Relaxed point defects in Nb2O5 (C2/c)

Each is one defect in a periodic cell, named by the atoms that it adds and removes. Nearby atoms may have rearranged, and its site needn't be the most stable one. Unless it was free, the lattice is the bulk crystal's, which may come from another functional.

Nb in place of one O atom (Nb21O49, charge +1), loosely relaxed in r2SCAN:
70
Lattice="6.3976 -7.3391 0.0261 -7.8211 -2.4464 5.3683 -4.9741 -7.3391 -5.4205" pbc="T T T"
Nb -4.68 -8.427 -4.435
Nb -0.674 -13.541 -4.007
Nb -3.512 -11.253 -4.008
Nb -3.664 -6.05 -3.895
O -1.713 -15.061 -3.395
O -1.765 -10.19 -3.401
O -4.25 -9.614 -2.881
O 2.007 -11.879 -2.824
O -7.101 -10.035 -2.562
O -0.647 -12.528 -2.513
O -0.719 -7.6 -2.475
O -3.208 -11.952 -2.033
O 3.14 -9.4 -2.006
O -3.19 -6.822 -1.918
O -6.053 -12.694 -1.373
Nb -1.483 -10.974 -1.352
Nb -7.859 -8.546 -1.358
Nb -4.281 -8.359 -1.394
Nb 2.17 -6.1 -1.394
Nb -4.309 -13.524 -1.296
Nb 2.08 -10.897 -1.286
O 0.305 -10.201 -1.324
O -6.113 -7.773 -1.3
Nb -1.385 -5.98 -1.347
O 0.417 -5.306 -1.328
O -2.451 -14.33 -0.696
O -8.887 -11.932 -0.719
O -2.465 -9.392 -0.736
O 3.958 -6.971 -0.74
O -2.418 -4.443 -0.682
O -5.005 -10.034 -0.286
O -4.98 -14.992 -0.203
O 1.433 -7.632 -0.22
O -4.961 -5.141 -0.181
O 1.378 -2.745 -0.085
O -7.731 -14.489 0.162
O -1.431 -11.944 0.185
O -7.969 -9.552 0.172
O -1.394 -7.015 0.185
O -1.404 -2.02 0.216
O -3.953 -7.678 0.63
O 2.517 -5.319 0.648
O -3.952 -12.579 0.661
O -3.937 -2.78 0.693
O -10.515 -10.247 0.756
Nb -5.004 -11.014 1.225
O -6.784 -11.762 1.293
Nb -2.112 -8.566 1.253
Nb 1.407 -8.562 1.344
O -6.761 -6.905 1.296
Nb -8.551 -6.167 1.304
Nb -4.998 -6.177 1.322
O -0.381 -4.441 1.346
Nb -2.191 -3.745 1.349
Nb -8.567 -11.058 1.384
O -0.362 -9.342 1.359
O -3.158 -10.13 1.951
O -9.519 -7.684 1.999
O -3.177 -5.239 2.024
O -5.69 -9.499 2.42
O 0.727 -7.063 2.497
O -5.743 -4.633 2.47
O -2.142 -7.622 2.836
O -8.518 -5.161 2.844
O -4.645 -6.98 3.347
O -4.687 -2.114 3.355
Nb -2.937 -10.946 3.863
Nb -5.568 -3.7 4.001
Nb -2.827 -6.156 4.055
O -7.466 -3.004 4.235

Nb in place of one O atom (Nb21O49, charge +3), loosely relaxed in r2SCAN:
70
Lattice="6.3976 -7.3391 0.0261 -7.8211 -2.4464 5.3683 -4.9741 -7.3391 -5.4205" pbc="T T T"
Nb -3.639 -11.057 -4.062
O -5.407 -6.918 -4.14
Nb -3.666 -6.241 -4.093
Nb -0.805 -13.461 -4.045
O -1.784 -10.253 -3.388
O -1.778 -15.041 -3.319
O 2.418 -11.945 -2.904
O -4.279 -9.543 -2.883
O -0.726 -7.622 -2.676
O -0.7 -12.556 -2.495
O -7.079 -10.13 -2.484
O -3.246 -6.961 -2.095
O -3.233 -11.95 -1.977
O 3.093 -9.3 -1.988
O 0.267 -5.439 -1.556
O 0.325 -10.252 -1.477
Nb -7.836 -8.577 -1.493
O -6.138 -12.62 -1.447
Nb -1.478 -10.972 -1.37
Nb 2.115 -10.895 -1.399
O -6.071 -7.796 -1.405
Nb -4.454 -13.376 -1.348
Nb -4.303 -8.538 -1.347
Nb -1.611 -6.078 -1.304
Nb 2.122 -6.081 -1.31
O -8.923 -11.943 -0.716
O -2.457 -9.432 -0.713
O 3.883 -6.958 -0.705
O -2.486 -4.507 -0.654
O -4.993 -5.134 -0.325
O -4.934 -14.91 -0.175
O -4.979 -10.037 -0.199
O 1.38 -7.601 -0.181
O 1.368 -2.719 -0.16
O -8.674 -7.404 -0.095
O -7.706 -9.762 0.075
O -7.819 -14.379 0.202
O -1.254 -11.915 0.196
O -1.336 -7.135 0.159
O -1.464 -2.087 0.281
O -3.955 -12.552 0.626
O -3.92 -7.637 0.616
O -3.983 -2.789 0.646
O -10.31 -10.11 0.651
O 2.408 -5.263 0.684
Nb -8.534 -11.3 1.233
O -0.388 -9.365 1.345
Nb -2.153 -8.598 1.317
Nb -4.865 -6.01 1.253
Nb -8.547 -5.851 1.334
O -0.411 -4.494 1.283
Nb -2.149 -3.66 1.324
O -6.713 -11.855 1.366
Nb -4.962 -11.018 1.356
Nb 1.361 -8.603 1.359
O -6.626 -6.786 1.416
Nb -7.738 -8.419 1.622
O -3.203 -10.137 2.003
O -3.171 -5.234 2
O -5.872 -9.34 2.327
O -5.699 -4.567 2.47
O 0.698 -7.093 2.581
O -2.144 -7.627 2.877
O -8.673 -5.242 3.06
O -4.688 -6.988 3.4
O -4.675 -2.096 3.376
Nb -2.933 -6.174 4.021
Nb -5.716 -3.627 4.026
Nb -2.86 -10.946 4.091
O -1.091 -10.212 4.054

Nb in place of one O atom (Nb21O49, charge +5), loosely relaxed in r2SCAN:
70
Lattice="6.3976 -7.3391 0.0261 -7.8211 -2.4464 5.3683 -4.9741 -7.3391 -5.4205" pbc="T T T"
Nb -0.745 -13.586 -4.22
Nb -3.553 -11.107 -4.12
O -5.36 -6.886 -4.099
Nb -3.543 -6.204 -4.018
O -1.757 -15.088 -3.456
O -1.705 -10.148 -3.462
O -4.22 -9.52 -2.947
O -0.782 -12.544 -2.6
O -6.952 -10.009 -2.528
O -0.693 -7.664 -2.5
O -4.637 -5.078 -2.241
O -3.226 -11.834 -2.055
O 3.186 -9.497 -2.129
O -3.166 -7.071 -2.024
Nb -1.549 -10.735 -1.568
Nb -7.954 -8.651 -1.459
O -6.06 -7.624 -1.458
O 0.315 -5.336 -1.478
Nb -4.186 -13.43 -1.353
Nb -4.274 -8.575 -1.406
O -5.949 -12.628 -1.288
Nb 2.033 -6.161 -1.345
Nb -1.441 -6.145 -1.332
Nb 2.301 -10.9 -1.212
O 0.335 -10.552 -1.186
Nb -6.264 -5.742 -0.913
O -2.362 -14.323 -0.744
O -8.839 -11.831 -0.729
O -2.465 -9.36 -0.655
O 3.927 -6.988 -0.722
O -2.509 -4.604 -0.607
O -5 -10.019 -0.254
O 1.363 -7.687 -0.24
O 1.401 -2.757 -0.237
O -4.943 -14.856 -0.065
O -1.352 -12.054 -0.066
O -1.47 -2.189 0.09
O -7.807 -14.385 0.194
O -7.782 -9.439 0.19
O -1.377 -7.057 0.233
O -10.359 -10.104 0.641
O -3.951 -7.617 0.613
O -3.806 -12.529 0.657
O 2.415 -5.294 0.652
O -3.997 -2.865 0.691
O -6.581 -6.614 0.977
O -6.741 -11.803 1.319
Nb -8.473 -10.979 1.26
Nb -4.972 -11.021 1.292
Nb -8.572 -6.149 1.323
O -0.349 -4.484 1.307
Nb -2.048 -3.631 1.326
O -0.391 -9.335 1.395
Nb -2.13 -8.558 1.391
Nb 1.38 -8.601 1.357
Nb -4.72 -6.215 1.666
O -3.173 -10.122 1.99
O -9.67 -7.594 2.053
O -3.11 -5.17 2.051
O -5.68 -9.518 2.436
O -5.674 -4.538 2.416
O 0.712 -7.082 2.538
O -8.418 -5.108 2.789
O -2.216 -7.535 2.906
O -4.652 -2.098 3.374
O -4.76 -6.963 3.453
Nb -2.788 -10.92 3.956
Nb -5.716 -3.716 4.027
O -1.06 -10.179 4.068
Nb -2.722 -6.005 4.14

Nb in place of one O atom (Nb21O49, charge +7), loosely relaxed in r2SCAN:
70
Lattice="6.3976 -7.3391 0.0261 -7.8211 -2.4464 5.3683 -4.9741 -7.3391 -5.4205" pbc="T T T"
Nb -0.716 -13.63 -4.316
Nb -3.421 -6.32 -4.196
Nb -3.475 -11.095 -4.137
O -5.298 -6.764 -4.06
O -1.689 -10.18 -3.49
O -1.716 -15.041 -3.447
O -4.194 -9.495 -2.99
O -0.63 -12.528 -2.571
O -6.985 -10.107 -2.558
O -0.803 -7.652 -2.559
O -3.146 -11.822 -2.071
O 3.176 -9.481 -2.083
O -3.335 -6.898 -2.106
Nb -1.485 -10.693 -1.539
O 0.42 -10.336 -1.492
Nb -7.98 -8.802 -1.511
O -6.102 -7.805 -1.474
O 0.275 -5.348 -1.516
Nb -4.253 -8.567 -1.448
Nb -1.512 -6.128 -1.379
Nb 1.996 -6.118 -1.366
Nb -4.211 -13.312 -1.319
O -5.949 -12.597 -1.343
Nb 2.232 -10.697 -0.977
Nb -6.61 -5.994 -0.944
O -2.162 -14.274 -0.786
O -8.827 -11.851 -0.797
O -2.443 -9.289 -0.728
O 3.973 -6.976 -0.737
O -2.516 -4.512 -0.705
O -4.958 -5.256 -0.36
O -4.949 -10.048 -0.284
O 1.394 -7.649 -0.271
O 1.414 -2.826 -0.304
O -4.804 -14.901 -0.204
O -1.341 -11.929 -0.03
O -1.444 -2.185 0.126
O -7.784 -14.349 0.197
O -7.808 -9.478 0.178
O -1.443 -7.012 0.197
O -10.329 -10.237 0.534
O -3.811 -12.544 0.634
O -3.969 -7.684 0.632
O 2.47 -5.294 0.62
O -3.991 -2.737 0.735
O -6.689 -6.699 1.087
Nb -8.42 -11.043 1.249
O -6.687 -11.81 1.285
Nb -4.948 -10.965 1.304
O -0.385 -9.307 1.301
O -0.276 -4.519 1.328
Nb -1.968 -3.73 1.279
Nb -2.149 -8.552 1.372
Nb 1.291 -8.406 1.417
Nb -8.625 -6.164 1.367
Nb -4.777 -6.234 1.595
O -3.142 -10.142 1.99
O -9.73 -7.619 1.998
O -3.125 -5.216 1.957
O -5.693 -4.543 2.305
O -5.686 -9.488 2.422
O 0.705 -6.961 2.506
O -8.425 -5.152 2.841
O -2.154 -7.562 2.903
O -4.725 -2.084 3.321
O -4.693 -6.964 3.38
Nb -2.763 -10.959 3.965
Nb -5.717 -3.794 3.952
O -1.033 -10.209 4.082
Nb -2.735 -6.043 4.097

Nb in place of one O atom (Nb21O49, charge -1), loosely relaxed in r2SCAN:
70
Lattice="6.3976 -7.3391 0.0261 -7.8211 -2.4464 5.3683 -4.9741 -7.3391 -5.4205" pbc="T T T"
Nb -4.689 -8.391 -4.658
Nb -0.66 -13.558 -4.049
Nb -3.531 -11.227 -3.997
Nb -3.667 -6.091 -3.896
O -1.688 -15.074 -3.408
O -1.764 -10.175 -3.402
O -4.316 -9.588 -2.956
O 2.007 -11.911 -2.824
O -0.659 -12.53 -2.542
O -7.12 -10.094 -2.478
O -0.71 -7.603 -2.465
O -3.213 -11.936 -2.041
O 3.102 -9.395 -1.999
O -3.199 -6.865 -1.944
O -6.036 -12.695 -1.372
Nb -1.466 -10.995 -1.362
Nb -4.292 -8.4 -1.429
Nb 2.144 -6.082 -1.381
Nb -4.3 -13.534 -1.281
Nb 2.11 -10.887 -1.304
O 0.308 -10.216 -1.338
Nb -7.866 -8.546 -1.345
O -6.096 -7.773 -1.327
Nb -1.404 -5.996 -1.339
O 0.387 -5.293 -1.307
O -2.474 -9.415 -0.764
O -2.432 -14.311 -0.679
O -8.81 -11.909 -0.71
O 3.905 -6.952 -0.716
O -2.455 -4.486 -0.68
O -4.998 -10.047 -0.281
O -4.963 -14.987 -0.202
O 1.423 -7.626 -0.2
O -4.999 -5.146 -0.192
O 1.408 -2.764 -0.136
O -7.735 -14.476 0.146
O -1.434 -11.944 0.192
O -7.918 -9.511 0.207
O -1.419 -7.037 0.173
O -1.49 -2.15 0.298
O -3.967 -7.692 0.611
O -3.951 -12.576 0.673
O -10.432 -10.229 0.744
O 2.502 -5.303 0.658
O -3.983 -2.814 0.719
O -6.771 -11.754 1.309
Nb -4.983 -11.01 1.257
O -0.372 -9.329 1.329
Nb -2.148 -8.594 1.275
O -6.762 -6.884 1.344
Nb -8.542 -6.152 1.349
Nb -4.977 -6.139 1.326
Nb -8.561 -11.055 1.385
Nb 1.407 -8.582 1.356
O -0.367 -4.496 1.355
Nb -2.154 -3.711 1.376
O -3.197 -10.119 1.952
O -9.511 -7.683 2.005
O -3.184 -5.262 2.01
O -5.713 -9.484 2.434
O 0.744 -7.064 2.508
O -5.709 -4.65 2.507
O -2.131 -7.615 2.825
O -8.547 -5.147 2.885
O -4.639 -6.994 3.369
O -4.653 -2.066 3.371
Nb -2.883 -10.9 3.977
O -1.009 -10.242 4.043
Nb -2.831 -6.124 4.045
Nb -5.581 -3.662 4.046

Nb in place of one O atom (Nb21O49, charge +2, atomic moments summing to 0.9 μB), loosely relaxed in r2SCAN:
70
Lattice="6.3976 -7.3391 0.0261 -7.8211 -2.4464 5.3683 -4.9741 -7.3391 -5.4205" pbc="T T T"
Nb -4.708 -8.457 -4.437
Nb -0.692 -13.523 -4.017
Nb -3.514 -11.258 -4
Nb -3.62 -5.99 -3.878
O -1.707 -15.059 -3.396
O -1.77 -10.185 -3.397
O -4.266 -9.623 -2.881
O 1.988 -11.893 -2.829
O -7.11 -10.045 -2.561
O -0.657 -12.525 -2.516
O -0.724 -7.595 -2.483
O -3.206 -11.939 -2.033
O 3.143 -9.418 -2.003
O -3.179 -6.825 -1.909
O -6.054 -12.698 -1.375
Nb -1.485 -10.964 -1.35
Nb -7.859 -8.547 -1.361
Nb -4.276 -8.359 -1.391
Nb 2.168 -6.109 -1.403
Nb -4.302 -13.508 -1.304
Nb 2.075 -10.895 -1.26
O 0.317 -10.201 -1.327
O -6.103 -7.777 -1.326
Nb -1.375 -5.987 -1.331
O 0.424 -5.305 -1.329
O -2.452 -14.328 -0.7
O -8.9 -11.929 -0.715
O -2.464 -9.391 -0.733
O 3.968 -6.974 -0.746
O -2.411 -4.445 -0.687
O -5.006 -10.035 -0.292
O -4.971 -14.98 -0.187
O 1.443 -7.633 -0.222
O -4.955 -5.144 -0.179
O 1.372 -2.725 -0.066
O -7.72 -14.49 0.166
O -1.429 -11.941 0.184
O -7.983 -9.549 0.169
O -1.382 -7.013 0.201
O -1.388 -2.006 0.24
O -3.95 -7.685 0.629
O -3.948 -12.578 0.657
O 2.523 -5.327 0.658
O -3.931 -2.784 0.683
O -10.562 -10.226 0.761
Nb -5.01 -11.017 1.215
O -6.792 -11.766 1.294
Nb -2.105 -8.56 1.263
Nb 1.408 -8.556 1.346
O -6.759 -6.914 1.287
Nb -8.536 -6.157 1.294
Nb -4.995 -6.186 1.326
O -0.378 -4.442 1.339
Nb -8.567 -11.061 1.381
O -0.356 -9.343 1.358
Nb -2.197 -3.757 1.354
O -3.155 -10.138 1.952
O -9.523 -7.691 1.986
O -3.178 -5.248 2.029
O -5.688 -9.506 2.413
O 0.729 -7.056 2.496
O -5.745 -4.639 2.469
O -2.141 -7.627 2.846
O -8.519 -5.175 2.846
O -4.645 -6.983 3.35
O -4.69 -2.11 3.35
Nb -2.946 -10.94 3.837
Nb -5.573 -3.695 3.991
Nb -2.831 -6.152 4.059
O -7.48 -3.022 4.225

Nb in place of one O atom (Nb21O49, charge +4, atomic moments summing to 0.9 μB), loosely relaxed in r2SCAN:
70
Lattice="6.3976 -7.3391 0.0261 -7.8211 -2.4464 5.3683 -4.9741 -7.3391 -5.4205" pbc="T T T"
Nb -0.738 -13.594 -4.213
Nb -3.541 -11.089 -4.118
O -5.353 -6.9 -4.102
Nb -3.546 -6.204 -4
O -1.727 -10.136 -3.458
O -1.756 -15.085 -3.449
O -4.239 -9.514 -2.941
O -0.794 -12.515 -2.625
O -6.972 -10.018 -2.522
O -0.672 -7.671 -2.493
O -4.618 -5.082 -2.258
O -3.241 -11.846 -2.052
O 3.186 -9.495 -2.116
O -3.142 -7.07 -2.024
Nb -1.548 -10.772 -1.553
O -6.085 -7.627 -1.463
O 0.317 -5.328 -1.488
Nb -7.937 -8.652 -1.444
Nb -4.284 -8.57 -1.393
Nb 2.041 -6.122 -1.359
Nb -4.198 -13.434 -1.345
O -5.965 -12.642 -1.299
Nb -1.443 -6.155 -1.339
Nb 2.298 -10.905 -1.205
O 0.348 -10.572 -1.179
Nb -6.26 -5.721 -0.903
O -2.365 -14.318 -0.738
O -8.836 -11.833 -0.733
O -2.462 -9.367 -0.665
O 3.928 -6.975 -0.726
O -2.497 -4.6 -0.604
O -5.006 -10.035 -0.253
O 1.379 -7.665 -0.233
O 1.405 -2.748 -0.239
O -4.949 -14.857 -0.052
O -1.375 -12.037 -0.022
O -1.469 -2.173 0.099
O -7.804 -14.394 0.18
O -7.779 -9.446 0.206
O -1.371 -7.06 0.233
O -3.936 -7.654 0.617
O 2.415 -5.284 0.646
O -3.827 -12.537 0.666
O -10.355 -10.106 0.651
O -3.992 -2.858 0.691
O -6.606 -6.609 0.988
O -6.748 -11.832 1.331
Nb -8.478 -10.988 1.266
Nb -4.99 -11.021 1.3
Nb -8.577 -6.14 1.326
O -0.341 -4.476 1.305
Nb -2.039 -3.631 1.317
O -0.377 -9.343 1.387
Nb -2.12 -8.572 1.379
Nb 1.389 -8.587 1.353
Nb -4.714 -6.194 1.588
O -3.174 -10.126 1.986
O -3.099 -5.173 2.035
O -9.658 -7.601 2.053
O -5.684 -9.524 2.44
O -5.666 -4.539 2.425
O 0.704 -7.086 2.542
O -8.425 -5.108 2.805
O -2.206 -7.547 2.894
O -4.75 -6.953 3.418
O -4.65 -2.09 3.376
Nb -2.794 -10.913 3.952
Nb -5.712 -3.7 4.022
O -1.063 -10.175 4.063
Nb -2.744 -6.019 4.122

Nb in place of one O atom (Nb21O49, charge +6, atomic moments summing to 0.8 μB), relaxed in r2SCAN:
70
Lattice="6.3976 -7.3391 0.0261 -7.8211 -2.4464 5.3683 -4.9741 -7.3391 -5.4205" pbc="T T T"
Nb -0.739 -13.629 -4.259
Nb -3.552 -11.131 -4.118
O -5.345 -6.865 -4.076
Nb -3.513 -6.203 -4.034
O -1.756 -15.105 -3.474
O -1.702 -10.151 -3.462
O -4.219 -9.516 -2.956
O -0.827 -12.565 -2.603
O -6.967 -10.024 -2.544
O -0.692 -7.656 -2.493
O 3.201 -9.481 -2.153
O -4.637 -5.077 -2.173
O -3.23 -11.817 -2.053
O -3.159 -7.06 -2.039
Nb -1.57 -10.707 -1.562
Nb -7.937 -8.662 -1.459
O -6.061 -7.617 -1.48
O 0.32 -5.339 -1.47
Nb -4.174 -13.427 -1.356
Nb -4.275 -8.561 -1.43
O -5.926 -12.611 -1.28
Nb 1.991 -6.243 -1.304
Nb -1.454 -6.126 -1.334
Nb 2.297 -10.818 -1.212
O 0.33 -10.524 -1.228
Nb -6.26 -5.712 -1.015
O -2.332 -14.309 -0.766
O -8.828 -11.839 -0.72
O 3.935 -7.003 -0.721
O -2.48 -9.336 -0.646
O -2.543 -4.592 -0.617
O -5.012 -9.996 -0.271
O 1.355 -7.765 -0.256
O 1.408 -2.764 -0.227
O -4.923 -14.851 -0.08
O -1.321 -12.031 -0.08
O -1.497 -2.209 0.08
O -7.795 -14.384 0.226
O -7.781 -9.439 0.191
O -1.385 -7.038 0.232
O -3.785 -12.511 0.64
O -10.345 -10.105 0.632
O -3.978 -7.57 0.62
O 2.405 -5.323 0.652
O -4.036 -2.902 0.688
O -6.553 -6.575 0.94
O -6.719 -11.789 1.325
Nb -8.458 -10.983 1.275
Nb -4.955 -10.993 1.267
Nb -8.564 -6.135 1.294
O -0.355 -4.491 1.306
Nb -2.07 -3.674 1.326
O -0.414 -9.33 1.407
Nb 1.353 -8.616 1.4
Nb -2.151 -8.524 1.394
Nb -4.784 -6.281 1.799
O -3.174 -10.107 1.995
O -9.662 -7.58 2.039
O -3.15 -5.204 2.059
O -5.681 -9.5 2.431
O -5.676 -4.551 2.423
O 0.714 -7.075 2.522
O -8.399 -5.108 2.772
O -2.213 -7.527 2.925
O -4.651 -2.105 3.37
O -4.735 -7.009 3.514
Nb -2.758 -10.944 3.952
Nb -5.704 -3.728 4.049
O -1.043 -10.184 4.092
Nb -2.691 -6.003 4.172
